Relaxed surfaces of Y2Th2N3 (R-3m)

Miller indices refer to the conventional cell with roughly a = 3.6 Å, c = 35.5 Å. A slab's termination, or an adsorbate's site, needn't be the most stable one. Unless it was free, the lattice is the bulk crystal's, which may come from another functional.

A (0001) slab (3 N, 2 Th and 2 Y atoms), relaxed in r2SCAN:
7
Lattice="3.5825 0 0 -1.7913 3.1025 0 0 0 24.3102" pbc="T T F"
Y 0 0 7.827
N 1.791 1.034 9.055
Th 0 2.068 10.623
N 0 0 12.155
Th 1.791 1.034 13.687
N 0 2.068 15.255
Y 0 0 16.483

A (0 1 -1 11) slab (15 N, 10 Th and 10 Y atoms), relaxed in r2SCAN:
35
Lattice="3.5825 0 0 1.7913 16.5224 0 0 0 26.1034" pbc="T T F"
Y 1.791 6.557 7.883
N 3.583 8.193 8.114
Th 1.791 9.983 8.347
N 3.583 11.706 8.579
Th 1.791 13.49 9.008
Y 3.583 0.347 9.346
N 3.583 15.38 9.254
Y 3.583 4.267 9.995
N 1.791 5.878 10.158
Th 3.583 7.73 10.567
N 1.791 9.594 10.701
Th 3.583 11.4 11.185
N 1.791 13.243 11.465
Y 3.583 14.845 11.609
Y 1.791 2.123 12.257
N 3.583 3.737 12.335
Th 1.791 5.587 12.742
N 3.583 7.411 13.052
Th 1.791 9.234 13.361
N 3.583 11.084 13.768
Y 1.791 12.699 13.846
Y 1.791 16.499 14.494
N 1.791 1.578 14.638
Th 3.583 3.422 14.919
N 1.791 5.228 15.402
Th 3.583 7.092 15.537
N 1.791 8.943 15.946
Y 3.583 10.554 16.108
Y 3.583 14.474 16.757
N 1.791 15.964 16.849
Th 1.791 1.332 17.096
N 3.583 3.115 17.525
Th 1.791 4.839 17.756
N 3.583 6.628 17.989
Y 1.791 8.265 18.221

A (01-18) slab (12 N, 8 Th and 8 Y atoms), relaxed in r2SCAN:
28
Lattice="3.5825 0 0 0 14.5611 0 0 0 23.4477" pbc="T T F"
Y 0 3.482 7.924
Th 0 11.048 7.916
N 1.791 12.787 7.903
N 1.791 1.977 8.024
Y 0 7.538 8.041
N 1.791 9.206 8.038
Th 0 0.096 8.052
N 0 7.332 10.328
N 0 11.036 10.253
Y 1.791 1.821 10.447
N 0 0.206 10.503
Y 1.791 5.717 10.508
Th 1.791 9.205 10.505
Th 1.791 12.901 10.495
Y 0 0.03 12.94
N 1.791 5.541 12.944
Th 0 11.103 12.942
Y 0 3.926 13.001
Th 0 7.407 12.953
N 1.791 12.976 13.119
N 1.791 9.272 13.195
N 0 3.77 15.423
Th 1.791 5.651 15.396
N 0 11.102 15.41
Y 1.791 12.77 15.407
Y 1.791 2.265 15.524
N 0 7.521 15.545
Th 1.791 9.26 15.532

A (01-15) slab (12 N, 8 Th and 8 Y atoms), relaxed in r2SCAN:
28
Lattice="3.5825 0 0 1.7913 13.0504 0 0 0 26.4198" pbc="T T F"
Y 3.583 3.876 8
N 1.791 2.426 8.369
Th 3.583 0.624 8.766
N 3.583 11.834 8.961
Th 1.791 10.13 9.286
N 3.583 8.39 9.779
Y 1.791 6.737 9.981
Y 1.791 2.807 10.785
N 3.583 1.211 11.141
Th 3.583 12.426 11.489
N 1.791 10.557 11.597
Th 3.583 8.807 12.184
N 1.791 6.943 12.351
Y 3.583 5.412 12.872
Y 3.583 1.491 13.548
N 3.583 13.011 14.068
Th 1.791 11.147 14.236
N 3.583 9.397 14.823
Th 1.791 7.528 14.931
N 3.583 5.693 15.279
Y 1.791 4.097 15.635
Y 1.791 0.167 16.439
N 1.791 11.564 16.641
Th 3.583 9.825 17.134
N 1.791 8.12 17.459
Th 3.583 6.28 17.653
N 1.791 4.478 18.051
Y 3.583 3.028 18.419
